Relaxed structures from a DFT study of HCOOH adsorbed on α-cristobalite SiO2(101) with 4.9 F per nm²

They can include metastable forms and reference structures, such as a clean host or a free molecule. Learned potentials proposed many of the starting structures, and made any amorphous part.

A slab (CF8H10O58Si32), relaxed in r2SCAN+rVV10 with the first 40 atoms held:
109
Lattice="12.8567 0 0 -2.0524 12.6918 0 0 0 25" pbc="T T F"
H 7.08 2.814 5
H 3.353 5.987 5
H -0.375 9.16 5
H 8.755 12.333 5
H 1.73 0.184 5.474
H 10.859 3.357 5.474
H 7.132 6.53 5.474
H 3.405 9.703 5.474
O 5.86 1.102 6.332
O 2.133 4.275 6.332
O 11.262 7.448 6.332
O 7.535 10.621 6.332
Si 6.589 2.542 6.355
Si 2.862 5.715 6.355
Si -0.866 8.888 6.355
Si 8.264 12.061 6.355
Si 2.254 0.294 6.843
O 9.267 0.518 6.773
Si 11.383 3.467 6.843
O 5.539 3.691 6.773
Si 7.656 6.64 6.843
O 1.812 6.864 6.773
Si 3.929 9.813 6.843
O 10.941 10.037 6.773
O 0 2.816 6.898
O 9.129 5.989 6.898
O 5.402 9.162 6.898
O 1.675 12.335 6.898
Si 5.232 0.017 7.345
O 2.383 1.84 7.29
Si 1.505 3.19 7.345
O 11.512 5.013 7.29
Si 10.634 6.363 7.345
O 7.785 8.186 7.29
Si 6.907 9.536 7.345
O 4.058 11.358 7.29
O 7.806 2.577 7.414
O 4.078 5.75 7.414
O 0.351 8.923 7.414
O 9.48 12.096 7.414
Si 9.104 1.718 7.845
Si 5.376 4.892 7.846
Si 1.648 8.065 7.843
Si 10.779 11.237 7.845
O 10.407 2.674 7.866
O 6.68 5.847 7.865
O 2.954 9.018 7.866
O -0.775 12.192 7.866
O 5.255 0.652 8.833
O 1.536 3.822 8.831
O 10.676 6.995 8.833
O 6.938 10.153 8.839
O 8.907 1.118 9.329
O 5.175 4.302 9.331
O 1.435 7.475 9.328
O 10.581 10.639 9.331
Si 4.719 0.342 10.325
O 0.275 2.082 10.314
Si 1.017 3.518 10.327
O 9.443 5.244 10.313
Si 10.152 6.695 10.328
O 5.72 8.391 10.342
Si 6.415 9.849 10.334
O 1.96 11.58 10.289
Si 9.532 1.248 10.815
O 3.646 1.449 10.788
O 7.304 3.785 10.82
Si 5.812 4.401 10.814
O -0.035 4.66 10.767
O 3.556 6.966 10.813
Si 2.079 7.609 10.804
O 9.091 7.829 10.764
Si -1.646 10.776 10.814
O 5.349 10.979 10.766
O 11.007 0.594 10.862
O -0.173 10.119 10.861
O -1.507 12.325 11.247
Si 12.511 0.97 11.298
O 9.677 2.795 11.255
Si 8.798 4.14 11.29
O 5.926 5.944 11.287
Si 5.049 7.285 11.304
O 2.222 9.152 11.257
Si 1.332 10.49 11.292
O 5.952 0.373 11.367
O 2.248 3.556 11.36
O 11.374 6.741 11.381
O 7.644 9.914 11.377
O 8.559 0.452 11.82
Si 3.53 2.697 11.819
O 4.898 3.532 11.799
Si -0.185 5.887 11.802
O 1.12 6.824 11.83
Si 8.937 9.054 11.804
O 10.247 9.985 11.832
Si 5.195 12.214 11.795
F 12.527 1.541 12.763
F 8.8 4.714 12.754
F 5.043 7.904 12.765
F 1.356 11.078 12.75
F 8.716 8.491 13.25
F 4.982 11.654 13.244
F 3.295 2.144 13.266
F -0.384 5.334 13.258
O 3.478 5.379 13.422
C 2.865 5.892 14.325
H 3.82 7.503 14.288
O 3.082 7.119 14.793
H 2.045 5.411 14.872

A slab (CF8H10O58Si32), relaxed in r2SCAN+rVV10 with the first 40 atoms held:
109
Lattice="12.8567 0 0 -2.0524 12.6918 0 0 0 25" pbc="T T F"
H 7.08 2.814 5
H 3.353 5.987 5
H -0.375 9.16 5
H 8.755 12.333 5
H 1.73 0.184 5.474
H 10.859 3.357 5.474
H 7.132 6.53 5.474
H 3.405 9.703 5.474
O 5.86 1.102 6.332
O 2.133 4.275 6.332
O 11.262 7.448 6.332
O 7.535 10.621 6.332
Si 6.589 2.542 6.355
Si 2.862 5.715 6.355
Si -0.866 8.888 6.355
Si 8.264 12.061 6.355
Si 2.254 0.294 6.843
O 9.267 0.518 6.773
Si 11.383 3.467 6.843
O 5.539 3.691 6.773
Si 7.656 6.64 6.843
O 1.812 6.864 6.773
Si 3.929 9.813 6.843
O 10.941 10.037 6.773
O 0 2.816 6.898
O 9.129 5.989 6.898
O 5.402 9.162 6.898
O 1.675 12.335 6.898
Si 5.232 0.017 7.345
O 2.383 1.84 7.29
Si 1.505 3.19 7.345
O 11.512 5.013 7.29
Si 10.634 6.363 7.345
O 7.785 8.186 7.29
Si 6.907 9.536 7.345
O 4.058 11.358 7.29
O 7.806 2.577 7.414
O 4.078 5.75 7.414
O 0.351 8.923 7.414
O 9.48 12.096 7.414
Si 9.104 1.719 7.842
Si 5.376 4.891 7.845
Si 1.649 8.064 7.844
Si 10.778 11.237 7.847
O 10.408 2.673 7.866
O 6.68 5.846 7.866
O 2.953 9.019 7.866
O -0.773 12.191 7.865
O 5.276 0.641 8.838
O 1.535 3.808 8.838
O 10.658 6.999 8.832
O 6.939 10.167 8.831
O 8.89 1.128 9.326
O 5.177 4.294 9.33
O 1.45 7.464 9.328
O 10.576 10.646 9.331
Si 4.732 0.344 10.327
O 0.304 2.052 10.336
Si 1.004 3.505 10.332
O 9.4 5.243 10.285
Si 10.117 6.692 10.322
O 5.658 8.428 10.298
Si 6.407 9.861 10.32
O 1.955 11.594 10.306
O 11.007 0.622 10.817
Si 9.536 1.269 10.802
O 3.684 1.491 10.757
Si 5.802 4.433 10.815
O -0.057 4.643 10.76
Si 2.067 7.598 10.816
O 9.048 7.806 10.777
O -0.173 10.124 10.847
Si -1.658 10.759 10.821
O 5.357 11.009 10.755
O 7.274 3.776 10.866
O 3.541 6.942 10.871
O 9.674 2.815 11.247
O 5.94 5.984 11.245
O 2.213 9.147 11.25
Si 12.499 0.952 11.317
Si 8.781 4.149 11.29
Si 5.047 7.32 11.294
Si 1.326 10.487 11.293
O -1.531 12.302 11.281
O 5.943 0.371 11.398
O 2.233 3.57 11.378
O 11.343 6.72 11.371
O 7.623 9.891 11.369
O 8.554 0.497 11.819
Si 3.526 2.712 11.802
O 4.836 3.644 11.832
Si -0.215 5.871 11.796
O 1.092 6.808 11.822
Si 8.917 9.044 11.815
O 10.265 9.911 11.808
Si 5.213 12.236 11.786
F 8.809 4.737 12.748
F 12.502 1.563 12.768
F 5.076 7.903 12.755
F 1.35 11.064 12.756
F 3.312 2.143 13.246
F -0.426 5.31 13.244
F 8.69 8.49 13.262
F 5.058 11.669 13.252
O 8.774 11.843 13.436
H 6.712 11.834 14.542
C 8.511 12.39 14.476
H 11.269 0.31 15.052
O 7.33 12.351 15.088

A slab (CF8H10O58Si32), relaxed in r2SCAN+rVV10 with the first 40 atoms held:
109
Lattice="12.8567 0 0 -2.0524 12.6918 0 0 0 25" pbc="T T F"
H 7.08 2.814 5
H 3.353 5.987 5
H -0.375 9.16 5
H 8.755 12.333 5
H 1.73 0.184 5.474
H 10.859 3.357 5.474
H 7.132 6.53 5.474
H 3.405 9.703 5.474
O 5.86 1.102 6.332
O 2.133 4.275 6.332
O 11.262 7.448 6.332
O 7.535 10.621 6.332
Si 6.589 2.542 6.355
Si 2.862 5.715 6.355
Si -0.866 8.888 6.355
Si 8.264 12.061 6.355
Si 2.254 0.294 6.843
O 9.267 0.518 6.773
Si 11.383 3.467 6.843
O 5.539 3.691 6.773
Si 7.656 6.64 6.843
O 1.812 6.864 6.773
Si 3.929 9.813 6.843
O 10.941 10.037 6.773
O 0 2.816 6.898
O 9.129 5.989 6.898
O 5.402 9.162 6.898
O 1.675 12.335 6.898
Si 5.232 0.017 7.345
O 2.383 1.84 7.29
Si 1.505 3.19 7.345
O 11.512 5.013 7.29
Si 10.634 6.363 7.345
O 7.785 8.186 7.29
Si 6.907 9.536 7.345
O 4.058 11.358 7.29
O 7.806 2.577 7.414
O 4.078 5.75 7.414
O 0.351 8.923 7.414
O 9.48 12.096 7.414
Si 9.102 1.718 7.844
Si 5.376 4.891 7.845
Si 1.649 8.065 7.845
Si 10.778 11.238 7.846
O 10.408 2.671 7.867
O 6.68 5.847 7.866
O 2.953 9.02 7.865
O -0.774 12.192 7.865
O 5.273 0.654 8.83
O 1.535 3.809 8.837
O 10.66 7.002 8.831
O 6.943 10.165 8.832
O 8.887 1.128 9.332
O 5.179 4.293 9.33
O 1.453 7.466 9.329
O 10.577 10.647 9.33
Si 4.746 0.361 10.325
O 0.309 2.054 10.338
Si 1.008 3.509 10.333
O 9.407 5.246 10.285
Si 10.122 6.697 10.322
O 5.673 8.446 10.332
Si 6.428 9.874 10.332
O 1.992 11.6 10.321
O 11.01 0.623 10.819
Si 9.543 1.277 10.8
O 3.689 1.496 10.761
Si 5.806 4.438 10.815
O -0.054 4.645 10.761
Si 2.076 7.6 10.815
O 9.048 7.806 10.777
O -0.15 10.139 10.82
Si -1.642 10.756 10.814
O 5.387 11.035 10.759
O 7.279 3.779 10.865
O 3.552 6.948 10.864
O 9.678 2.82 11.248
O 5.948 5.989 11.24
Si 12.505 0.952 11.315
Si 8.784 4.157 11.29
Si 5.054 7.323 11.306
O 2.224 9.149 11.252
Si 1.343 10.492 11.293
O -1.53 12.299 11.28
O 5.977 0.416 11.371
O 2.237 3.575 11.377
O 11.35 6.726 11.367
O 7.658 9.915 11.367
Si 3.531 2.719 11.804
O 4.84 3.651 11.834
Si -0.209 5.876 11.796
O 1.101 6.809 11.821
Si 8.937 9.046 11.817
O 10.301 9.887 11.8
Si 5.216 12.252 11.795
O 8.575 0.512 11.852
F 8.811 4.74 12.749
F 12.498 1.553 12.77
F 5.068 7.88 12.776
F 1.346 11.062 12.758
F 3.316 2.151 13.248
F -0.422 5.317 13.244
F 8.703 8.488 13.26
F 5.022 11.709 13.254
O 8.931 11.745 13.537
H 9.247 0.563 13.77
C 8.666 12.382 14.525
O 9.717 0.562 14.624
H 9.221 12.329 15.47
